Relaxed surfaces of Ge3Si13 (P1)

Miller indices refer to the conventional cell with roughly a = 6.7 Å, b = 10.3 Å, c = 10.3 Å, alpha = 81.8°, beta = 70.9°, gamma = 83.7°. A slab's termination, or an adsorbate's site, needn't be the most stable one. Unless it was free, the lattice is the bulk crystal's, which may come from another functional.

A (01-1) slab (12 Ge and 52 Si atoms), relaxed in r2SCAN with the first 24 atoms held:
64
Lattice="6.7139 0 0 2.2395 14.8449 0 0 0 25.9045" pbc="T T F"
Si 2.231 10.789 10.639
Si 4.471 3.361 10.697
Ge 3.342 7.085 10.69
Si 7.806 14.532 10.682
Si 5.591 1.687 11.927
Si 4.482 5.37 11.932
Si 3.316 9.141 11.915
Ge 2.248 12.829 11.895
Si 1.112 2.357 12.337
Si 6.71 6.042 12.32
Ge 5.574 9.821 12.306
Si 4.5 13.516 12.344
Si 2.242 0.686 13.572
Si 1.119 4.379 13.561
Ge 6.72 8.081 13.586
Si 5.56 11.834 13.599
Si 4.475 1.36 13.981
Si 3.353 5.033 13.972
Si 2.248 8.81 13.977
Ge 7.821 12.486 14.026
Si 4.484 3.374 15.211
Ge 3.36 7.089 15.216
Si 7.84 14.552 15.225
Si 2.241 10.777 15.263
Ge 3.447 0.39 6.831
Ge 4.608 5.485 7.035
Si 1.288 7.765 7.014
Si 2.284 12.89 7.161
Si 6.769 13.116 7.535
Si 2.326 5.704 7.583
Si 5.244 1.544 7.841
Si 3.056 8.942 7.834
Si 3.232 11.186 8.529
Si 5.466 3.769 8.568
Si 4.566 7.379 8.589
Ge 2.364 14.841 8.602
Si 2.376 0.681 9.033
Si 1.035 4.359 9.015
Si 6.761 8.072 9.015
Si 5.506 11.789 8.98
Si 2.243 2.707 10.249
Si 6.721 10.135 10.184
Si 1.072 6.389 10.289
Si 5.593 13.815 10.298
Si 6.723 4.066 15.588
Si 4.467 11.477 15.622
Si 1.116 0.352 15.666
Si 5.603 7.761 15.714
Si 1.061 2.399 16.862
Si 6.779 6.082 16.903
Si 5.523 9.808 16.892
Si 4.517 13.514 16.899
Si 3.281 3.094 17.273
Si 7.72 10.499 17.308
Si 2.331 6.682 17.379
Ge 6.827 14.119 17.392
Si 4.801 1.555 18.08
Si 2.514 8.926 18.05
Si 5.495 4.754 18.348
Si 3.263 12.157 18.331
Si 7.754 12.353 18.782
Ge 3.211 4.955 18.883
Si 4.287 10.084 18.902
Ge 6.636 2.682 19.037

A (013) slab (24 Ge and 104 Si atoms), relaxed in r2SCAN with the first 64 atoms held:
128
Lattice="6.7139 0 0 0.0012 31.0052 0 0 0 24.2318" pbc="T T F"
Si 1.115 1.929 10.139
Ge 4.458 3.889 10.137
Si 1.114 9.67 10.139
Ge 1.095 13.528 10.125
Si 4.483 15.481 10.115
Si 1.13 17.483 10.117
Si 4.446 19.372 10.12
Si 1.14 21.32 10.119
Ge 4.461 23.292 10.12
Si 1.102 25.214 10.142
Si 4.469 27.156 10.144
Si 1.111 29.078 10.144
Si 4.473 31.001 10.136
Si 1.112 5.823 10.176
Si 4.47 7.759 10.174
Si 4.466 11.6 10.17
Si 2.239 -0.001 10.925
Si 5.597 1.92 10.897
Si 2.195 3.876 10.946
Si 2.235 7.75 10.946
Si 5.6 9.682 10.941
Si 2.241 11.583 10.942
Si 5.551 13.549 10.909
Ge 2.241 15.528 10.941
Ge 5.595 17.435 10.936
Si 2.239 19.396 10.931
Ge 5.602 21.296 10.94
Si 2.2 23.268 10.899
Si 5.595 25.24 10.931
Si 2.235 27.146 10.922
Si 5.589 29.078 10.93
Si 5.598 5.843 10.952
Si 2.258 0.004 13.285
Ge 5.578 1.976 13.285
Si 2.22 3.898 13.307
Si 5.587 5.84 13.31
Si 2.228 7.762 13.31
Si 5.591 9.685 13.302
Si 2.234 11.618 13.305
Ge 5.577 13.579 13.303
Si 2.231 15.512 13.341
Si 5.588 17.449 13.339
Si 2.233 19.359 13.304
Si 5.585 21.289 13.335
Ge 2.214 23.217 13.291
Si 5.602 25.17 13.28
Si 2.249 27.172 13.282
Si 5.565 29.061 13.286
Si 3.317 1.952 14.064
Si 6.713 3.924 14.096
Si 3.353 5.83 14.087
Si 6.707 7.762 14.095
Si 3.358 9.688 14.09
Si 0.002 11.609 14.062
Si 3.314 13.565 14.112
Si 0.003 15.533 14.117
Si 3.354 17.439 14.111
Si 0.005 19.371 14.107
Si 3.36 21.272 14.107
Si 6.67 23.238 14.075
Ge 3.36 25.217 14.106
Ge 6.714 27.125 14.101
Si 3.358 29.085 14.096
Ge 0.007 30.985 14.105
Ge 3.354 13.648 6.442
Ge 0.024 3.849 6.488
Ge 3.339 25.269 6.529
Si 0.075 7.758 6.576
Si 6.7 19.406 6.603
Si 3.361 29.022 6.665
Si 0.05 11.654 7.443
Si 6.698 15.552 7.427
Si 3.347 21.335 7.426
Si 3.337 1.893 7.498
Si 3.332 5.752 7.505
Si 3.353 9.674 7.495
Si 3.344 17.494 7.451
Si 6.688 23.262 7.472
Si 6.637 27.125 7.547
Si 6.703 30.966 7.514
Si 4.604 3.827 7.673
Ge 0.984 5.815 7.731
Ge 4.65 7.713 7.712
Ge 4.417 11.769 7.712
Si 1.246 13.622 7.675
Si 4.399 15.448 7.735
Si 1.042 17.6 7.729
Si 4.609 19.413 7.731
Si 1.044 21.209 7.728
Si 4.384 23.391 7.672
Si 1.215 25.204 7.745
Si 1.245 29.033 7.739
Si 4.393 30.849 7.747
Si 1.035 2.019 7.755
Si 1.053 9.577 7.757
Si 4.329 27.151 7.751
Ge 3.417 2.008 16.509
Si 6.575 3.821 16.474
Si 3.474 5.711 16.469
Si 0.068 7.872 16.478
Si 3.222 9.694 16.481
Ge 0.055 11.527 16.505
Si 3.399 13.718 16.507
Si 6.538 15.533 16.507
Si 3.402 17.323 16.502
Si 0.04 19.5 16.5
Si 3.234 21.367 16.497
Ge 6.644 23.118 16.535
Si 0.052 27.235 16.549
Si 3.195 29.004 16.492
Si 3.385 25.056 16.563
Si 0.057 30.808 16.561
Si 4.433 19.394 16.716
Si 1.075 1.871 16.793
Ge 1.137 5.786 16.827
Si 4.489 7.774 16.753
Si 4.425 11.654 16.773
Si 1.1 13.625 16.797
Si 1.092 17.453 16.763
Si 1.074 25.166 16.775
Si 4.463 27.088 16.823
Si 4.471 30.914 16.809
Si 4.422 23.163 17.456
Si 4.451 15.52 17.641
Si 1.131 21.294 17.581
Si 1.131 29.017 17.675
Ge 4.5 3.895 17.756
Ge 1.14 9.653 17.766

A (1-22) slab (24 Ge and 104 Si atoms), relaxed in r2SCAN with the first 64 atoms held:
128
Lattice="13.9773 0 0 -4.3017 14.8959 0 0 0 24.2525" pbc="T T F"
Si 11.281 5.268 10.141
Si 7.523 6.207 10.143
Si 10.203 9 10.137
Si 6.453 9.901 10.139
Ge 2.684 10.842 10.139
Si -1.087 11.768 10.116
Si 9.174 12.737 10.14
Si 5.389 13.702 10.14
Si 1.611 14.62 10.115
Si 2.123 0.654 10.159
Si 12.371 1.57 10.197
Ge 8.6 2.487 10.178
Si 4.828 3.42 10.155
Si 1.075 4.341 10.167
Si 3.771 7.132 10.16
Ge -0.001 8.07 10.161
Si 6.417 1.865 10.946
Si 2.684 2.801 10.947
Si 9.143 4.688 10.931
Si 5.379 5.584 10.935
Si 1.634 6.495 10.948
Si 11.793 7.436 10.909
Si 8.063 8.367 10.923
Si 4.324 9.287 10.947
Si -3.22 11.169 10.921
Ge 6.992 12.108 10.926
Ge -0.551 13.966 10.901
Si -0.001 0.009 10.952
Si 10.241 0.933 10.973
Si -1.075 3.74 10.959
Si 0.513 10.267 10.959
Ge 3.233 13.078 10.96
Si 13.967 0.006 13.319
Si 10.214 0.927 13.331
Si 6.443 1.854 13.306
Si 2.685 2.793 13.307
Si -1.067 3.718 13.324
Ge 9.138 4.656 13.325
Si 5.365 5.586 13.302
Si 1.615 6.487 13.304
Ge 11.823 7.428 13.303
Si 8.052 8.354 13.28
Si 4.336 9.323 13.305
Si 0.551 10.288 13.305
Si -3.227 11.206 13.279
Si 6.96 12.136 13.324
Ge -0.54 13.969 13.342
Si 3.231 13.051 13.361
Si 8.064 0.326 14.123
Si 4.305 1.275 14.096
Si 0.541 2.17 14.1
Si 10.773 3.081 14.113
Si 6.955 4.022 14.074
Si 3.225 4.953 14.087
Si -0.514 5.873 14.112
Si 9.652 6.854 14.124
Si 5.919 7.755 14.085
Ge 2.154 8.694 14.091
Ge -1.606 9.664 14.125
Ge 8.588 10.553 14.065
Si 4.837 11.491 14.116
Si 1.101 12.415 14.138
Si -2.723 13.347 14.111
Si 7.522 14.283 14.111
Ge -0.537 5.874 6.5
Ge 7.527 14.227 6.48
Si 1.054 12.458 6.624
Si 4.415 1.272 6.721
Si 6.892 4.116 6.668
Si 5.931 7.716 6.67
Si -1.56 9.613 7.323
Si 8.568 10.545 7.419
Ge 4.813 11.459 7.419
Si -2.698 13.29 7.432
Si 8.024 0.253 7.495
Si 0.579 2.206 7.493
Si 10.737 3.129 7.49
Si 9.606 6.76 7.487
Si 2.148 8.676 7.457
Ge 8.45 2.573 7.648
Si 3.267 4.938 7.568
Ge 2.315 0.631 7.695
Ge 12.342 1.422 7.749
Si 7.375 6.168 7.75
Si -0.026 7.931 7.71
Si 10.227 8.974 7.741
Si 2.521 10.95 7.692
Si -0.938 11.811 7.725
Si 1.504 14.528 7.721
Si 4.938 3.341 7.755
Si 1.003 4.461 7.782
Si 11.404 5.325 7.751
Si 3.901 7.174 7.762
Si 6.419 9.746 7.757
Si 9.042 12.784 7.762
Si 5.509 13.7 7.766
Si 8.01 0.13 16.517
Si 0.549 2.314 16.491
Si 10.726 3.074 16.501
Ge 7.002 4.154 16.52
Si 3.035 4.899 16.482
Si -0.374 5.947 16.495
Si 9.525 6.825 16.5
Si 6.011 7.675 16.462
Si 1.954 8.674 16.546
Si 4.834 11.619 16.517
Si 1.079 12.542 16.536
Si -2.87 13.289 16.495
Si 7.491 14.135 16.509
Ge 4.386 1.102 16.553
Si -1.501 9.525 16.574
Ge 8.621 10.717 16.607
Si 12.375 1.466 16.706
Si 2.09 0.601 16.775
Si 8.53 2.369 16.771
Si 4.777 3.407 16.782
Ge 3.729 7.142 16.836
Si 10.228 9.005 16.789
Si 6.399 9.934 16.766
Si 2.651 10.867 16.779
Si -1.107 11.797 16.815
Ge 11.334 5.338 16.867
Si 5.382 13.686 17.507
Si 1.023 4.363 17.593
Si -0.025 8.014 17.64
Si 9.104 12.824 17.668
Si 1.67 14.544 17.656
Ge 7.518 6.262 17.779

A (100) slab (12 Ge and 52 Si atoms), relaxed in r2SCAN with the first 32 atoms held:
64
Lattice="10.2555 0 0 -1.4659 10.1489 0 0 0 24.2117" pbc="T T F"
Si 5.884 0.831 10.118
Si 9.51 2.094 10.12
Ge 2.91 3.424 10.119
Si 6.587 4.662 10.133
Si 3.658 7.209 10.133
Si 7.319 8.448 10.127
Si -0.019 5.92 10.163
Si 0.701 9.689 10.154
Ge 3.662 1.243 10.927
Si 7.32 2.538 10.883
Si 0.682 3.801 10.902
Si 4.409 5.117 10.927
Si 8.047 6.346 10.931
Si 1.456 7.596 10.929
Si 5.135 8.88 10.92
Si 8.771 10.136 10.928
Si 3.64 1.295 13.317
Ge 7.309 2.526 13.286
Ge 0.696 3.774 13.294
Si 4.419 5.097 13.282
Si 8.048 6.349 13.299
Si 1.432 7.625 13.28
Si 5.149 8.868 13.285
Si 8.781 10.124 13.293
Si 8.067 0.391 14.09
Si 1.45 1.646 14.093
Si 5.09 2.984 14.059
Si 8.757 4.253 14.107
Ge 2.205 5.517 14.097
Si 5.866 6.772 14.094
Si -0.745 8.025 14.088
Ge 2.929 9.308 14.092
Ge 8.71 4.203 6.489
Ge 5.192 2.918 6.566
Si 3.034 9.316 6.585
Si -0.68 8.047 7.4
Si 8.001 0.45 7.484
Si 1.447 1.745 7.451
Si 2.256 5.508 7.478
Si 5.856 6.659 7.512
Si 5.74 0.837 7.73
Si 9.455 2.23 7.727
Si 3.083 3.365 7.662
Si 6.627 4.498 7.745
Ge -0.074 5.795 7.719
Si 3.651 7.339 7.745
Si 7.325 8.441 7.733
Ge 0.921 9.74 7.689
Si 7.903 0.427 16.471
Si 1.519 1.76 16.494
Ge 4.995 2.826 16.511
Si 8.863 4.323 16.506
Si 2.028 5.359 16.55
Si 5.817 6.751 16.485
Si -0.708 7.856 16.476
Si 2.983 9.352 16.543
Si 9.492 2.095 16.712
Si 6.565 4.567 16.733
Si 3.527 7.108 16.747
Si 0.696 9.688 16.73
Si 7.336 8.473 16.826
Si 2.876 3.386 17.529
Si -0.016 5.902 17.626
Ge 5.852 0.815 17.744

A (131) slab (24 Ge and 104 Si atoms), relaxed in r2SCAN with the first 64 atoms held:
128
Lattice="10.2564 0 0 2.9278 20.2992 0 0 0 24.2578" pbc="T T F"
Si 11.011 8.005 10.141
Si 7.317 9.275 10.115
Si 3.637 10.529 10.138
Si 10.221 11.849 10.131
Si 6.605 13.141 10.125
Ge 2.933 14.399 10.145
Si 2.208 0.426 10.158
Ge 8.791 1.697 10.153
Si 5.112 2.949 10.164
Si 1.472 4.221 10.189
Ge 8.056 5.49 10.181
Si 4.381 6.742 10.194
Si 9.511 15.65 10.153
Si 5.863 16.928 10.156
Si 12.443 18.178 10.17
Si 8.783 19.444 10.161
Si 6.567 7.205 10.924
Ge 9.519 9.707 10.949
Ge 5.856 10.995 10.9
Si 8.787 13.537 10.937
Si 5.158 14.816 10.93
Si 8.051 17.34 10.941
Si 4.393 18.616 10.929
Si 10.975 19.854 10.921
Si 4.396 0.836 10.953
Si 0.76 2.113 10.962
Si 7.288 3.367 10.979
Si 3.659 4.635 10.966
Si 10.285 5.918 10.963
Si 2.928 8.434 10.957
Ge 2.171 12.229 10.964
Si 11.689 16.084 10.953
Si 4.385 0.849 13.318
Si 0.737 2.127 13.32
Si 7.317 3.377 13.335
Si 3.656 4.643 13.326
Si 10.266 5.924 13.323
Ge 6.593 7.195 13.318
Si 2.914 8.447 13.329
Ge 5.858 10.988 13.345
Si 8.813 13.503 13.306
Si 5.119 14.773 13.279
Si 11.695 16.027 13.303
Si 8.022 17.347 13.296
Si 4.406 18.639 13.289
Ge 10.991 19.897 13.31
Si 9.53 9.719 13.353
Si 2.182 12.24 13.359
Si 0.032 0.014 14.095
Si 6.562 1.282 14.117
Si 2.924 2.538 14.105
Si 9.523 3.815 14.093
Si 5.849 5.053 14.086
Si 2.198 6.334 14.117
Si 8.818 7.611 14.127
Si 5.09 8.865 14.143
Si 1.461 10.133 14.131
Si 8.086 11.416 14.128
Si 4.368 12.703 14.089
Si 10.986 13.932 14.122
Ge 7.32 15.205 14.114
Ge 3.658 16.494 14.065
Ge 10.229 17.727 14.129
Si 6.589 19.035 14.102
Ge 5.178 8.968 6.513
Ge 3.721 16.564 6.525
Si 6.519 1.3 6.638
Si 3.009 2.519 6.622
Si 8.768 7.766 6.613
Si 7.293 15.309 6.661
Si 1.491 10.17 7.351
Si 10.994 14.052 7.402
Ge 10.25 0.032 7.451
Si 9.47 3.813 7.455
Si 5.796 5.001 7.494
Si 2.13 6.383 7.507
Si 7.986 11.445 7.505
Si 4.378 12.733 7.496
Si 10.239 17.794 7.536
Ge 8.058 5.687 7.631
Si 6.585 19.001 7.557
Si 8.578 1.693 7.704
Ge 1.543 4.102 7.743
Ge 4.421 6.91 7.731
Si 10.824 8.072 7.746
Si 7.288 9.248 7.741
Si 10.247 11.889 7.739
Si 6.62 13.305 7.725
Si 2.977 14.557 7.683
Si 2.289 0.571 7.765
Si 5.078 2.811 7.773
Si 3.747 10.513 7.763
Si 9.361 15.656 7.759
Si 5.829 16.818 7.77
Si 12.529 18.071 7.788
Si 8.817 19.609 7.752
Si 10.128 0.105 16.476
Si 6.632 1.358 16.496
Si 3.074 2.58 16.486
Si 9.487 3.718 16.486
Ge 5.844 4.958 16.53
Si 2.118 6.478 16.514
Si 8.873 7.771 16.521
Si 5.176 9.006 16.541
Si 1.572 10.042 16.524
Si 8.053 11.313 16.532
Ge 4.398 12.551 16.547
Si 10.888 14.05 16.507
Si 6.61 18.86 16.496
Si 7.417 15.36 16.571
Ge 3.842 16.537 16.596
Si 10.205 17.59 16.597
Si 1.482 4.251 16.72
Si 8.126 5.59 16.703
Si 4.413 6.834 16.707
Si 10.322 11.797 16.714
Si 8.842 19.464 16.727
Ge 2.2 0.392 16.8
Si 6.678 13.176 16.769
Si 2.92 14.374 16.774
Si 12.432 18.194 16.785
Si 10.982 8.08 17.546
Si 7.327 9.282 17.477
Si 3.655 10.5 17.562
Ge 8.747 1.705 17.687
Ge 5.145 2.873 17.74
Si 9.512 15.597 17.657
Si 5.979 16.901 17.665

A (001) slab (12 Ge and 52 Si atoms), relaxed in r2SCAN with the first 36 atoms held:
64
Lattice="6.7139 0 0 1.1189 10.193 0 0 0 33.3091" pbc="T T F"
Si 2.242 5.621 11.288
Si 4.468 1.73 11.767
Si 5.597 3.803 11.911
Si 2.231 10.095 12.364
Si 2.232 1.974 12.513
Si 5.578 8.249 12.965
Si 5.592 0.134 13.106
Ge 2.223 6.415 13.54
Si 3.357 8.518 13.706
Si 5.616 4.54 14.152
Si 6.676 6.634 14.288
Si 2.209 2.689 14.758
Ge 3.364 4.772 14.939
Si 5.606 0.892 15.341
Si 6.715 2.963 15.521
Si 3.365 9.182 15.961
Ge 3.357 1.101 16.134
Ge 6.69 7.328 16.578
Ge 1.122 9.483 16.731
Si 3.347 5.51 17.219
Si 4.432 7.592 17.316
Si 6.709 3.666 17.788
Si 1.122 5.733 17.958
Si 3.351 1.86 18.415
Si 4.481 3.926 18.547
Si 6.707 0.02 19.018
Si 1.116 2.091 19.152
Ge 4.458 8.363 19.582
Si 4.479 0.28 19.749
Si 1.115 6.5 20.193
Si 2.195 8.601 20.355
Si 4.472 4.662 20.79
Si 5.597 6.727 20.915
Si 1.109 2.836 21.395
Si 2.239 4.91 21.538
Si 4.468 1.009 21.992
Si 6.94 4.554 7.324
Ge 3.814 7.089 7.294
Si 1.712 6.207 8.08
Si 4.728 4.94 8.259
Si 3.503 2.94 8.585
Si 1.179 2.985 8.792
Si 6.764 0.913 8.992
Si 4.38 8.925 9.214
Si 4.459 0.941 9.429
Ge 1.042 7.347 10.009
Si 2.267 9.403 10.128
Si 4.481 5.387 10.585
Si 5.495 7.527 10.747
Si 1.114 3.547 11.142
Si 5.591 3.086 22.16
Si 2.266 9.326 22.577
Si 2.227 1.244 22.713
Ge 5.562 7.498 23.165
Si 6.754 9.563 23.277
Si 2.294 5.693 23.872
Si 3.407 7.927 24.1
Ge 6.677 5.735 24.408
Si 5.549 3.596 24.513
Si 3.242 3.682 24.701
Si 2.035 1.682 25.043
Si 5 0.379 25.251
Ge 4.018 9.698 26.022
Ge 6.515 2.075 26.143

A (010) slab (24 Ge and 104 Si atoms), relaxed in r2SCAN with the first 76 atoms held:
128
Lattice="10.2555 0 0 4.3935 12.6887 0 0 0 34.1527" pbc="T T F"
Si 4.398 3.221 11.378
Si 6.595 9.565 11.378
Si 4.403 5.585 11.536
Si 6.6 11.929 11.536
Si 0.029 0.019 11.99
Si 2.226 6.364 11.99
Si 10.261 2.364 12.175
Si 12.458 8.708 12.175
Si 8.059 3.132 12.614
Si 10.256 9.477 12.614
Si 8.047 5.495 12.787
Si 10.244 11.839 12.787
Si 5.866 6.26 13.261
Si 8.063 12.604 13.261
Si 3.67 2.278 13.422
Si 5.867 8.622 13.422
Si 1.48 3.016 13.898
Si 3.677 9.361 13.898
Ge 11.708 5.408 14.039
Ge 13.905 11.753 14.039
Si 9.495 6.193 14.512
Si 11.692 12.537 14.512
Si 7.308 2.2 14.649
Si 9.505 8.544 14.649
Si 5.13 2.962 15.156
Si 7.327 9.306 15.156
Si 5.157 5.314 15.299
Si 7.354 11.658 15.299
Ge 2.963 6.094 15.831
Ge 5.16 12.438 15.831
Si 0.78 2.137 15.963
Si 2.977 8.482 15.963
Ge 8.807 2.894 16.391
Ge 11.003 9.238 16.391
Si 8.823 5.277 16.569
Si 11.02 11.622 16.569
Ge 6.605 6.018 17.076
Ge 8.802 12.362 17.076
Si 4.397 2.072 17.225
Si 6.594 8.417 17.225
Si 2.207 2.804 17.718
Si 4.404 9.149 17.718
Si 2.209 5.154 17.901
Si 4.406 11.499 17.901
Si 10.273 5.905 18.303
Si 12.47 12.25 18.303
Ge 8.055 1.942 18.514
Ge 10.252 8.286 18.514
Si 5.833 2.722 18.979
Si 8.03 9.066 18.979
Si 5.847 5.074 19.154
Si 8.044 11.418 19.154
Si 3.667 5.841 19.622
Si 5.864 12.185 19.622
Si 1.48 1.857 19.767
Si 3.677 8.202 19.767
Si 9.55 2.6 20.265
Si 11.747 8.944 20.265
Ge 9.519 4.99 20.382
Ge 11.716 11.334 20.382
Si 7.299 5.766 20.876
Si 9.495 12.11 20.876
Si 5.116 1.782 21.021
Si 7.313 8.126 21.021
Si 2.932 2.544 21.505
Si 5.129 8.889 21.505
Si 2.937 4.908 21.662
Si 5.134 11.253 21.662
Si 11.016 5.687 22.116
Si 13.212 12.032 22.116
Si 8.795 1.687 22.302
Si 10.992 8.031 22.302
Si 6.593 2.456 22.741
Si 8.79 8.8 22.741
Si 6.581 4.818 22.913
Si 8.778 11.162 22.913
Ge 8.876 6.612 7.127
Si 5.702 1.952 7.437
Si 5.882 9.579 7.47
Si 3.583 5.799 7.559
Si 8.066 8.746 7.794
Si 13.823 12.622 7.911
Si 4.134 3.566 8.1
Si 11.367 6.585 8.08
Si 5.735 11.747 8.288
Si 9.622 10.134 8.745
Ge 9.4 2.155 8.759
Si 7.234 3.215 8.794
Ge 11.578 8.806 8.794
Si 7.368 5.653 8.901
Si 9.603 12.56 8.916
Si 5.082 6.396 9.374
Si 2.966 0.203 9.496
Si 5.187 8.799 9.606
Si 2.843 2.525 9.7
Si 10.966 3.316 10.133
Si 13.304 9.633 10.156
Ge 13.178 12.049 10.238
Ge 10.911 5.72 10.297
Si 8.677 6.448 10.727
Si 6.57 0.14 10.792
Si 8.801 8.866 10.804
Si 6.597 2.469 10.942
Si 6.604 11.953 23.328
Si 4.403 5.476 23.443
Si 2.188 1.626 23.551
Si 4.376 7.896 23.583
Si 10.242 2.355 24.088
Si 12.468 8.648 24.083
Ge 12.483 11.036 24.182
Ge 10.254 4.866 24.333
Si 10.303 11.82 24.592
Si 5.8 1.431 24.705
Si 7.852 5.512 24.759
Si 8.03 7.926 24.831
Si 5.989 9.058 24.846
Si 3.646 1.974 25.355
Si 3.96 4.409 25.542
Si 5.95 11.309 25.534
Ge 14.022 12.36 25.536
Si 11.293 7.463 25.724
Ge 7.338 2.635 26.034
Si 9.014 10.849 26.218
Si 9.634 1.887 26.381
Si 6.31 4.676 26.447
Ge 11.898 5.221 26.356
Ge 9.308 8.47 26.846
Ge 7.503 12.603 26.967

A (111) slab (24 Ge and 104 Si atoms), relaxed in r2SCAN with the first 44 atoms held:
128
Lattice="11.6276 0 0 5.172 19.85 0 0 0 25.3272" pbc="T T F"
Si 2.601 0.838 10.694
Si 9.667 5.812 10.7
Si 5.187 10.763 10.694
Si 12.253 15.737 10.7
Si 11.61 4.573 11.201
Si 7.106 9.495 11.244
Si 14.196 14.498 11.201
Si 9.692 19.42 11.244
Si 4.522 4.135 11.385
Ge 11.614 9.093 11.409
Si 7.108 14.06 11.385
Ge 14.2 19.018 11.409
Si 13.596 7.851 11.938
Si 16.182 17.776 11.938
Ge 6.467 2.859 11.955
Ge 9.053 12.784 11.955
Ge 11.009 2.437 12.094
Si 6.45 7.405 12.131
Ge 13.595 12.362 12.094
Si 9.036 17.33 12.131
Si 1.331 1.155 12.659
Si 8.39 6.159 12.668
Si 3.917 11.08 12.659
Si 10.976 16.085 12.668
Ge 12.89 5.755 12.84
Ge 15.476 15.68 12.84
Si 5.798 0.734 12.857
Si 8.384 10.659 12.857
Ge 3.252 4.448 13.384
Si 10.312 9.42 13.404
Ge 5.838 14.373 13.384
Si 12.898 19.345 13.404
Si 7.732 4.082 13.576
Si 3.241 9.001 13.554
Si 10.318 14.007 13.576
Si 5.827 18.926 13.554
Ge 9.671 2.783 14.111
Si 5.176 7.749 14.094
Ge 12.257 12.708 14.111
Si 7.762 17.674 14.094
Si 2.597 2.32 14.267
Si 9.668 7.328 14.279
Si 5.183 12.245 14.267
Si 12.254 17.253 14.279
Ge 9.876 4.931 7.14
Ge 12.619 14.992 7.065
Si 5.409 9.975 7.196
Si 9.805 17.786 7.44
Si 14.274 16.915 7.736
Si 13.999 19.245 7.747
Si 6.743 12.175 7.782
Si 6.893 14.607 7.845
Si 8.423 19.554 7.902
Si 4.298 1.763 7.987
Ge 11.178 3.119 8.055
Ge 13.788 13.115 8.118
Si 11.421 6.531 8.235
Si 6.62 8.263 8.204
Si 2.041 6.234 8.267
Si 13.383 10.765 8.339
Si 4.888 15.964 8.332
Si 6.238 5.939 8.385
Si 10.79 0.739 8.505
Ge 6.535 1.113 8.481
Si 8.907 15.815 8.507
Ge 8.802 11.441 8.726
Si 3.839 9.753 9.021
Si 10.998 14.699 8.966
Si 8.289 4.823 9.051
Si 6.406 19.526 9.09
Si 1.357 4.175 9.256
Si 8.458 9.162 9.272
Si 3.947 14.097 9.341
Si 10.914 18.879 9.282
Si 13.024 17.788 9.725
Si 3.27 2.904 9.78
Si 10.348 7.892 9.784
Si 7.774 2.633 9.911
Si 3.201 7.563 9.917
Si 10.471 12.591 9.94
Si 5.823 12.839 9.895
Si 5.843 17.391 9.97
Si 12.312 11.206 10.404
Si 9.646 1.31 10.503
Si 5.14 6.282 10.471
Si 7.763 16.162 10.548
Si 4.484 0.981 14.848
Si 11.622 6.031 14.833
Si 7.116 11.028 14.771
Si 14.115 15.984 14.833
Si 8.924 0.749 15.001
Si 4.651 5.65 14.995
Si 11.633 10.563 15.004
Si 6.996 15.669 15.017
Si 15.967 19.277 15.404
Si 13.602 9.283 15.543
Si 8.916 14.346 15.501
Si 6.523 4.332 15.576
Si 6.433 9 15.717
Si 11.092 3.93 15.787
Si 13.406 13.927 15.798
Si 9.031 18.668 15.851
Si 3.889 12.892 16.245
Si 1.467 2.626 16.293
Si 8.415 7.875 16.278
Si 8.437 12.204 16.345
Si 11.118 17.438 16.347
Si 15.161 17.358 16.425
Si 5.573 2.313 16.495
Si 13.052 7.118 16.456
Si 3.066 5.388 16.649
Ge 0.943 0.279 16.714
Si 7.313 0.59 16.683
Si 8.193 5.605 16.688
Si 10.752 15.086 16.745
Ge 3.592 10.601 16.77
Si 5.741 16.332 16.949
Si 10.489 11.176 16.957
Si 6.413 12.258 17.535
Si 7.266 18.273 17.503
Si 11.012 7.159 17.578
Si 12.987 18.35 17.557
Si 5.615 10.012 17.726
Ge 3.374 3.295 17.811
Ge 10.097 4.883 17.835
Ge 11.945 13.299 17.808
Si 9.743 9.028 17.91
Ge 5.04 14.134 18.106

A (011) slab (12 Ge and 52 Si atoms), relaxed in r2SCAN with the first 28 atoms held:
64
Lattice="6.7139 0 0 -2.2366 13.2384 0 0 0 28.7203" pbc="T T F"
Si 2.196 10.587 11.543
Si 3.351 3.982 11.574
Si 2.235 6.05 11.796
Si 1.128 12.664 11.769
Si 0.002 5.675 12.49
Ge -1.115 12.31 12.517
Si 0.011 1.183 12.728
Si -1.122 7.746 12.723
Ge 4.476 0.75 13.424
Si 3.361 7.376 13.384
Si 3.328 2.84 13.634
Ge 2.222 9.469 13.659
Si 1.12 2.474 14.357
Si -0.041 9.07 14.363
Si 0.021 4.551 14.565
Si -1.125 11.149 14.617
Ge 4.483 4.138 15.274
Si 3.362 10.796 15.308
Ge 3.342 6.284 15.508
Si 2.233 12.85 15.542
Si 1.081 5.89 16.181
Si -0.002 12.473 16.215
Si 1.114 1.307 16.424
Si -0.017 7.961 16.447
Si 5.6 0.934 17.135
Si 4.476 7.606 17.152
Si 4.466 2.987 17.375
Si 3.35 9.665 17.377
Si 6.167 2.436 7.251
Si 3.764 9.939 7.473
Si 4.365 3.792 7.772
Ge 0.128 12.572 7.764
Si 1.824 3.578 7.905
Ge 1.636 10.637 8.194
Si 0.959 5.626 8.556
Si 5.343 5.739 8.671
Si 4.596 11.91 8.669
Si 5.705 0.82 8.95
Si 4.276 7.904 8.941
Si 3.418 0.511 9.641
Si 2.164 7.227 9.748
Si 2.256 2.572 10.011
Si 0.998 9.228 10.002
Si -0.007 2.235 10.622
Si -1.207 8.876 10.686
Si 5.591 4.388 10.802
Ge 4.453 10.987 10.868
Si 2.235 2.555 18.116
Si 1.143 9.199 18.05
Si 0.12 11.323 18.253
Ge 0.988 4.706 18.367
Si 4.608 11.014 18.912
Si 5.394 4.323 19.081
Si 3.518 13.037 19.192
Si 4.448 6.545 19.277
Ge 2.062 6.587 19.581
Si 1.357 12.398 19.945
Si 2.64 1.421 20.237
Si 0.19 1.512 20.343
Si 0.828 8.502 20.343
Si 3.902 9.664 20.635
Ge 5.003 2.884 21.064
Ge 5.317 7.772 21.208
Si 1.865 10.419 21.383
